Relaxed structures: amorphous Pb40Bi35Ga25 oxide

A learned potential made each cell by melting and quenching, and DFT then relaxed it at 0 K.

A cell of the glass, with its volume free (Bi15Ga11O56Pb17), relaxed in r2SCAN+rVV10:
99
Lattice="12.1696 0 0 0 12.1696 0 0 0 12.1696" pbc="T T T"
O 11.939 10.199 0.06
O 9.15 6.9 0.327
Ga 7.848 10.012 0.295
O 11.72 2.012 0.445
O 6.547 2.383 0.551
Bi 9.479 4.723 0.613
O 5.38 6.725 0.575
O 2.445 2.215 1
O 7.673 11.723 1.043
Pb 1.038 3.991 1.133
Pb 5.734 0.524 1.355
Pb 5.876 4.618 1.53
O 8.43 9.307 1.904
Ga 12.026 10.431 1.854
O 0.553 0.004 2.01
Pb 5.678 8.33 2.183
O 9.685 1.103 2.357
O 3.413 7.376 2.396
Ga 11.528 1.388 2.474
Bi 9.187 7.452 2.463
O 3.517 4.474 2.643
O 7.262 6.732 2.736
O 0.653 9.061 2.845
O 12.12 3.121 2.926
Pb 3.542 2.324 3.051
O 10.637 10.485 3.054
Pb 8.55 11.275 3.198
O 6.584 1.293 3.27
Pb 8.373 2.655 3.314
Ga 2.121 8.22 3.48
Ga 3.452 5.956 3.689
O 1.813 6.569 4.358
O 11.719 1.018 4.458
Pb 2.488 11.562 4.493
O 2.889 9.315 4.775
O 2.23 2.606 4.882
O 4.802 6.44 4.882
O 9.886 8.283 4.915
Bi 11.467 9.69 4.941
Bi 0.182 2.989 5.136
O 8.841 1.753 5.309
O 4.486 11.941 5.542
Ga 10.271 0.643 5.582
Bi 6.418 0.921 5.581
O 5.397 2.717 5.728
O 9.878 11.038 5.663
Bi 6.438 5.399 5.833
O 7.654 7.057 6.328
Pb 4.131 8.323 6.366
Bi 0.841 6.173 6.541
Ga 9.49 7.261 6.456
Pb 8.078 9.959 6.509
O 0.432 8.209 6.638
O 1.929 12.009 6.589
Bi 3.454 3.221 6.81
O 10.627 5.933 6.906
O 11.136 1.281 7.096
O 2.921 6.652 7.225
O 1.214 2.914 7.395
Bi 3.99 11.775 7.625
O 5.477 5.302 7.697
O 9.48 8.696 7.73
O 6.141 0.291 7.849
O 12.069 10.713 8.02
Bi 0.716 0.649 8.157
O 3.548 1.592 8.152
Ga 0.945 9.108 8.181
O 8.739 11.351 8.24
Pb 9.552 2.145 8.443
O 2.716 9.402 8.36
Ga 3.938 5.856 8.571
O 0.682 5.775 8.768
Ga 1.051 3.967 8.955
O 11.156 3.646 9.099
O 3.055 4.279 9.059
Pb 10.688 5.95 9.25
Bi 10.391 9.995 9.254
Bi 7.065 11.384 9.493
O 12.064 8.427 9.582
O 4.304 6.936 10.046
O 10.814 1.138 10.084
Pb 3.926 9.237 10.261
O 7.749 0.927 10.474
O 1.161 3.011 10.571
Pb 3.517 2.669 10.746
Bi 7.009 3.075 10.816
Ga 11.368 2.895 10.879
O 8.788 10.571 11.003
Pb 7.051 7.09 11.07
O 9.158 2.879 11.45
O 11.212 4.694 11.607
O 4.626 4.36 11.689
O 2.539 8.405 11.664
Pb 0.301 8.094 11.788
Bi 9.47 0.606 11.859
O 7.508 4.906 11.88
Bi 3.445 6.301 11.997
Pb 1.242 0.562 12.117
O 6.357 9.07 12.088

A cell of the glass, with its volume free (Bi15Ga11O57Pb18), relaxed in r2SCAN+rVV10:
101
Lattice="12.1691 0 0 0 12.1691 0 0 0 12.1691" pbc="T T T"
Bi 0.092 5.816 0.061
O 2.981 10.815 0.051
O 7.214 1.548 0.173
Ga 11.903 2.619 0.169
O 10.859 4.195 0.325
Ga 8.956 2.232 0.392
Pb 8.783 5.472 0.378
O 3.488 1.692 0.463
Pb 7.897 8.775 0.48
O 5.652 8.725 0.922
Pb 5.06 6.544 1.064
O 1.083 7.886 1.11
O 10.478 1.535 1.156
O 10.559 6.843 1.233
Bi 2.498 3.602 1.296
O 8.271 3.593 1.449
O 0.941 2.116 1.532
O 5.593 11.667 1.463
Bi 11.172 8.887 1.598
Pb 6.14 2.84 1.857
O 0.928 5.15 1.887
O 7.121 6.299 1.912
Bi 4.233 10.024 1.876
O 9.027 9.515 2.199
Bi 2.313 0.577 2.435
O 3.877 6.761 2.839
Bi 1.524 7.116 3.11
Bi 7.275 11.402 3.124
Pb 10.527 0.281 3.238
O 0.439 11.823 3.159
O 6.782 1.354 3.415
O 2.68 2.485 3.405
Pb 11.077 4.075 3.517
Ga 7.445 5.716 3.634
O 11.877 8.681 3.557
O 2.545 9.116 3.736
O 9.25 5.335 3.834
O 5.484 10.389 3.796
O 6.411 4.252 4.082
O 11.898 5.971 4.425
Bi 10.016 7.278 4.573
O 2.763 0.003 4.682
O 7.561 7.168 4.828
Pb 4.128 4.274 4.866
Pb 4.135 7.979 4.9
Pb 1.119 10.285 4.908
Pb 7.2 2.467 5.292
O 7.641 11.314 5.309
Pb 1.445 1.915 5.373
O 10.499 0.869 5.478
Bi 4.676 11.834 5.522
O 5.025 2.343 5.811
O 11.519 3.599 5.869
Bi 7.07 8.884 5.982
O 2.496 6.892 6.153
O 3.645 10.062 6.244
O 9.165 9.108 6.423
O 4.971 5.618 6.553
Pb 0.213 5.659 6.584
O 10.303 6.594 6.586
Ga 10.855 2.167 6.78
Pb 9.261 11.555 6.769
O 2.6 3.083 6.874
Pb 6.914 5.243 7.455
Ga 3.57 6.335 7.55
Ga 4.158 2.332 7.596
O 7.19 7.554 7.726
O 4.422 0.465 7.755
O 11.655 9.062 7.964
Ga 3.766 9.615 7.994
O 12.019 1.553 8.147
O 9.502 2.086 8.08
Bi 9.809 8.025 8.201
O 5.456 3.397 8.408
O 4.244 7.864 8.411
O 5.505 10.119 8.533
Bi 0.36 10.772 8.757
Ga 5.622 11.901 8.927
O 7.419 0.184 8.978
Pb 1.339 3.479 9.004
O 3.048 5.284 8.986
O 2.415 10.149 9.076
O 8.343 9.395 9.315
Pb 7.738 2.472 9.398
Ga 10.721 1.467 9.543
O 3.251 2.435 9.49
O 6.097 5.826 9.531
Bi 6.187 8.091 9.504
Ga 8.452 11.084 9.932
O 10.184 11.791 9.862
Bi 4.568 4.309 10.088
O 5.099 0.169 10.657
O 9.506 2.316 10.775
O 0.285 10.125 10.782
Bi 2.956 0.565 10.958
O 12.078 1.319 10.957
Pb 2.193 8.991 11.23
O 1.237 3.804 11.636
O 7.713 10.952 11.636
Pb 11.16 11.65 11.95
Ga 6.342 12.135 12.038

A cell of the glass, with its volume free (Bi15Ga11O56Pb17), relaxed in r2SCAN+rVV10:
99
Lattice="12.2146 0 0 0 12.2146 0 0 0 12.2146" pbc="T T T"
Bi 1.634 4.497 0.131
O 10.282 11.807 0.124
Pb 10.979 9.356 0.21
O 6.163 3.395 0.26
O 8.654 9.577 0.378
O 3.102 8.525 0.516
Pb 4.831 9.981 0.609
O 3.093 11.552 0.643
O 7.836 6.851 0.831
O 2.854 2.381 0.905
Pb 5.516 5.893 0.891
Bi 9.832 5.807 0.993
Pb 8.392 11.758 1.247
O 9.722 1.792 1.838
Pb 11.442 0.467 1.873
O 5.62 8 1.994
O 2.837 5.438 2.21
Pb 1.712 7.426 2.233
O 10.009 7.745 2.32
Bi 7.872 8.462 2.392
Pb 5.738 2.469 2.48
O 8.679 4.503 2.526
Ga 2.35 2.187 2.642
Pb 2.25 10.878 2.556
O 4.345 10.272 2.838
O 5.702 4.681 2.925
O 9.877 11.329 2.945
O 0.688 2.562 3.28
O 2.831 0.573 3.495
Ga 4.732 8.567 3.523
Pb 9.649 2.909 3.706
O 3.687 3.008 3.721
Ga 7.341 4.919 3.79
O 7.471 6.837 3.787
O 3.184 7.632 3.877
Ga 10.482 7.753 4.103
O 7.429 2.856 4.213
Bi 3.668 5.291 4.151
O 0.055 7.897 4.485
O 9.154 8.987 4.652
Ga 9.772 10.726 4.714
Pb 6.39 11.385 4.72
Ga 3.642 1.483 4.935
O 1.72 4.836 5.12
O 5.691 8.84 5.07
O 9.881 6.431 5.27
Bi 0.712 2.975 5.406
O 5.295 1.035 5.453
O 7.212 5.12 5.688
Pb 1.097 9.711 5.705
O 11.323 10.869 5.688
Bi 7.94 7.176 5.823
O 8.517 11.615 5.829
Pb 0.069 6.192 6.122
O 2.392 1.976 6.153
Pb 6.799 2.954 6.374
Bi 10.421 0.793 6.797
Bi 4.481 9.165 6.94
O 5.773 10.881 6.863
O 1.38 7.763 6.969
O 8.718 2.094 7.419
O 11.886 2.124 7.837
Pb 7.885 10.502 7.847
O 5.889 8.076 7.979
O 0.765 10.335 8.004
Pb 4.896 0.451 8.225
O 3.502 6.101 8.319
Pb 11.062 9.29 8.324
O 9.988 11.844 8.482
O 3.694 10.821 8.647
Bi 2.718 4.046 8.724
Ga 1.744 7.111 8.67
O 0.967 5.357 8.765
O 7.057 0.008 8.945
Bi 5.514 6.206 9.039
Ga 8.178 1.458 9.077
O 0.149 7.776 9.62
O 2.777 8.37 9.648
Bi 1.951 10.363 9.704
Bi 11.703 2.602 9.85
O 4.565 4.163 9.892
Bi 11.164 6.071 9.964
O 7.183 2.714 10.056
O 9.585 1.495 10.329
O 10.797 10.149 10.329
Ga 10.584 12.002 10.414
O 0.028 0.681 10.486
O 1.723 3.154 10.528
O 4.586 1.258 10.761
Ga 5.463 2.87 10.819
O 5.187 7.273 10.836
Pb 8.006 8.095 11.086
O 2.628 5.879 11.199
Ga 3.379 7.53 11.219
O 10.11 7.36 11.443
Bi 2.633 0.981 11.526
O 9.045 4.681 11.463
O 11.944 5.311 11.733
Bi 8.322 2.822 11.983

A cell of the glass, with its volume free (Bi16Ga10O56Pb17), relaxed in r2SCAN+rVV10:
99
Lattice="12.0578 0 0 0 12.0578 0 0 0 12.0578" pbc="T T T"
Pb 7.576 2.034 0.242
O 6.639 4.912 0.229
O 6.966 11.734 0.151
O 9.114 6.907 0.363
Pb 2.372 2.629 0.581
O 3.916 4.233 0.561
Ga 0.152 8.404 0.602
O 1.908 10.942 0.815
Ga 3.681 11.507 0.754
Pb 10.132 10.949 0.897
O 1.75 7.625 1.149
O 6.666 8.14 1.391
O 4.76 10.21 1.467
Ga 5.473 4.427 1.617
O 11.231 5.488 1.641
O 3.78 1.051 1.712
O 10.959 8.852 1.874
Bi 6.792 10.427 1.877
Pb 11.143 3.228 2.094
Pb 4.537 7.629 2.084
O 6.165 2.791 2.203
O 1.483 3.311 2.5
O 8.56 1.351 2.789
O 8.928 4.28 2.777
Pb 9.418 6.545 2.752
O 5.366 5.61 2.999
Pb 1.201 11.974 2.967
Ga 7.754 2.957 3.22
Bi 1.289 6.117 3.299
O 10.993 11.156 3.264
O 6.082 11.846 3.538
Bi 4.608 1.314 3.615
Ga 11.475 9.217 3.649
O 1.208 9.776 3.637
O 11.64 7.217 3.849
Bi 9.919 0.602 4.384
O 3.223 11.932 4.466
Bi 2.949 9.216 4.627
O 0.126 1.455 4.733
Bi 1.556 2.957 4.73
O 0.327 4.688 4.709
O 8.563 10.715 4.74
O 6.979 3.433 4.9
O 2.247 7.22 4.935
Pb 6.747 5.703 4.951
Ga 6.919 11.442 5.162
O 10.801 9.024 5.4
O 9.425 5.769 5.703
Pb 10.19 3.732 5.958
O 7.571 0.805 6.106
Pb 11.296 6.844 6.08
O 5.709 10.456 6.128
Ga 9.665 10.185 6.177
Ga 6.989 2.498 6.509
O 2.289 9.98 6.524
O 10.512 11.833 6.53
O 5.328 5.357 6.785
Pb 3.846 11.59 6.82
O 1.306 2.92 7.046
Pb 0.492 0.218 7.272
Bi 3.753 3.607 7.284
O 8.491 3 7.44
Bi 4.113 6.943 7.489
O 5.589 2.461 7.656
O 8.857 9.892 7.769
Pb 1.295 8.661 8.128
Bi 6.539 9.51 8.076
O 10.868 4.303 8.163
Pb 8.956 0.546 8.327
O 2.971 5.404 8.34
O 4.42 10.016 8.545
O 0.036 10.361 8.745
Bi 0.733 3.623 8.914
O 6.84 11.564 9.028
O 3.354 2.762 9.246
Pb 8.832 4.224 9.17
O 12.008 1.64 9.349
O 5.145 7.43 9.267
Bi 4.828 1.039 9.549
Pb 10.269 9.219 9.613
O 2.342 8.409 10.261
O 9.275 2.345 10.386
O 6.941 9.202 10.418
Bi 4.426 9.127 10.545
O 9.371 11.047 10.504
Pb 5.025 4.433 10.563
Ga 7.544 10.921 10.653
Ga 10.996 1.94 10.923
O 5.829 2.31 10.896
Bi 1.023 11.412 10.973
O 3.742 11.821 11.008
O 12.016 7.084 11.286
Bi 2.314 6.583 11.41
O 11.734 9.856 11.587
Bi 10.626 5.546 11.662
Bi 7.104 7.02 11.682
O 11.692 3.413 11.839
O 11.546 0.541 12.036
O 4.369 7.113 11.992

A cell of the glass, with its volume free (Bi15Ga11O57Pb18), relaxed in r2SCAN+rVV10:
101
Lattice="12.2088 0 0 0 12.2088 0 0 0 12.2088" pbc="T T T"
O 11.323 6.877 0.127
O 1.223 12.017 0.139
Ga 9.687 1.894 0.437
Pb 5.88 0.008 0.515
Pb 11.91 4.571 0.483
O 1.564 2.75 0.654
Bi 2.9 10.252 0.747
Bi 7.878 5.125 1.121
Pb 1.06 7.408 1.228
Ga 9.971 7.834 1.441
Pb 6.018 8.612 1.397
O 10.88 1.021 1.537
O 9.149 3.188 1.634
O 6.254 6.454 1.707
Bi 0.028 11.682 1.837
O 3.912 1.306 1.941
O 3.836 8.577 1.969
O 11.48 8.758 2.025
O 9.388 6.211 2.086
Ga 2.22 2.036 2.229
O 0.314 5.386 2.624
O 6.865 1.207 2.747
Ga 8.019 2.632 3.017
O 7.171 4.273 2.973
O 1.147 0.792 3.079
O 9.142 8.927 3.169
O 2.483 3.354 3.53
O 6.259 8.502 3.622
O 4.808 11.237 3.627
Bi 5.002 1.099 3.699
Pb 11.325 2.082 3.919
Ga 1.623 4.953 3.899
Pb 5.951 6.064 3.892
Pb 2.488 8.316 3.89
Bi 11.029 9.277 4.137
Bi 10.745 5.469 4.206
O 2.853 6.216 4.436
O 8.988 2.12 4.485
O 10.972 12.123 4.54
Ga 7.94 8.686 4.665
Ga 5.387 9.829 4.656
Pb 8.664 11.915 4.742
O 11.449 7.34 4.918
O 7.931 6.838 5.062
O 0.331 4.686 5.247
O 3.979 8.935 5.49
O 9.433 9.378 5.729
O 6.89 10.01 5.662
Pb 2.488 2.157 5.751
Pb 0.397 11.849 6.037
O 0.247 1.958 6.208
O 9.963 4.981 6.326
Bi 8.237 2.903 6.733
Ga 8.506 6.114 6.663
O 8.325 0.521 6.856
Bi 4.147 5.7 6.871
O 1.254 9.212 6.859
Bi 5.864 0.225 7.098
O 3.038 3.892 7.143
Ga 3.082 8.941 7.129
Bi 0.33 7.337 7.258
Pb 11.879 3.869 7.361
O 7.266 4.944 7.417
Ga 9.325 8.986 7.516
O 3.805 1.061 7.608
O 2.737 7.108 7.574
O 6.405 2.173 7.799
O 11.336 11.552 7.805
O 8.564 7.376 7.994
O 11.046 8.693 8.146
O 9.787 2.716 8.251
O 3.936 9.799 8.442
O 8.453 10.294 8.45
Bi 9.543 12.124 8.719
Bi 4.18 2.921 8.882
O 4.727 5.256 8.901
O 5.832 11.76 9.077
Pb 0.161 10.158 9.387
Pb 6.897 5.704 9.46
O 0.507 7.339 9.532
Pb 6.526 9.623 9.549
Pb 3.509 11.603 9.589
Ga 9.671 3.586 9.911
O 10.567 5.163 9.901
Bi 7.219 1.534 10.215
O 2.486 2.999 10.216
O 7.838 3.676 10.317
Bi 10.624 7.222 10.314
Pb 2.567 7.149 10.387
O 10.468 10.812 10.509
Pb 0.785 1.555 10.954
O 10.544 2.472 11.118
O 5.398 1.661 11.179
O 7.354 10.844 11.204
O 4.377 10.631 11.526
O 1.825 8.92 11.713
O 1.673 5.577 11.91
O 8.218 0.947 12.123
Pb 3.28 4.001 12.065
O 9.028 8.501 12.2
Bi 9.176 10.649 12.187

A cell of the glass, with its volume free (Bi15Ga11O56Pb17), relaxed in r2SCAN+rVV10:
99
Lattice="12.2147 0 0 0 12.2147 0 0 0 12.2147" pbc="T T T"
Bi 11.966 6.923 0.024
Pb 6.306 11.147 0.024
O 6.103 4.215 0.258
O 12.089 1.053 0.414
Ga 4.439 5.003 0.378
O 11.759 9.091 0.355
O 1.862 7.222 0.614
O 8.463 5.704 0.949
Bi 9.345 9.031 0.877
O 9.258 1.907 1.163
O 3.786 3.533 1.307
O 4.503 6.552 1.348
O 11.492 3.924 1.441
Ga 11.072 2.154 1.511
O 7.179 8.782 1.562
Pb 12.186 11.375 1.71
O 10.031 10.946 1.825
Bi 5.646 2.449 1.93
O 11.013 6.797 1.933
Ga 3.078 7.554 1.932
O 6.771 11.769 2.108
Bi 9.861 5.05 2.424
Pb 6.805 6.511 2.437
O 3.674 9.24 2.373
Pb 2.201 2.792 2.716
O 11.379 1.051 3.041
Pb 8.847 0.276 3.137
O 6.629 3.822 3.173
Bi 6.356 10.001 3.173
O 4.131 1.964 3.532
O 2.343 7.271 3.646
O 8.744 6.64 3.845
Pb 0.492 6.013 3.884
O 8.247 10.352 4.093
O 4.304 11.161 4.143
O 2.321 4.424 4.195
Bi 10.131 9.163 4.265
Bi 2.879 9.528 4.302
Pb 4.098 5.938 4.602
Pb 0.14 0.221 4.94
O 6.263 1.175 5.092
Bi 4.266 0.634 5.329
Pb 6.249 3.417 5.297
O 11.785 7.659 5.266
O 10.876 10.868 5.308
O 4.25 8.377 5.461
Ga 8.407 6.704 5.654
Bi 10.358 3.585 5.878
O 9.01 8.469 5.974
O 8.268 3.029 6.051
O 6.636 6.732 6.182
O 11.512 1.688 6.321
Bi 6.171 8.832 6.327
O 0.049 4.977 6.43
Pb 1.899 3.66 6.456
O 3.222 5.498 6.567
O 9.632 5.69 6.618
Ga 11.335 6.571 6.671
Pb 7.552 0.224 6.845
O 5.391 11.43 6.883
Bi 9.93 9.473 7.794
O 10.11 3.219 8.042
Pb 1.535 8.535 8.09
O 11.284 7.539 8.243
Pb 7.883 3.746 8.324
O 5.433 8.93 8.348
Bi 10.784 1.242 8.402
O 6.995 1.707 8.424
Bi 4.201 5.52 8.449
Ga 4.733 10.702 8.423
O 3.018 3.781 8.677
O 8.588 7.982 8.662
O 8.24 10.712 8.69
O 2.935 10.47 8.92
O 2.722 6.898 8.971
O 0.164 1.938 9.55
Bi 9.66 6.384 9.553
O 10.719 10.312 9.803
O 5.019 11.832 9.884
Pb 5.536 1.815 10.076
Pb 6.965 8.422 10.138
Ga 9.141 11.238 10.222
O 1.061 8.469 10.262
O 7.538 6.157 10.379
O 9.644 0.772 10.468
Pb 2.069 3.616 10.6
O 8.459 3.463 10.829
Ga 12.079 9.718 10.848
O 2.524 1.147 10.925
Bi 3.073 11.278 10.921
Ga 0.633 0.911 10.985
O 3.66 5.361 10.971
Pb 3.214 7.706 11.023
O 0.839 11.284 10.992
O 10.043 7.639 11.184
O 6.96 0.984 11.636
Ga 8.635 1.809 11.647
O 8.369 10.342 11.636
Ga 7.641 4.862 11.705
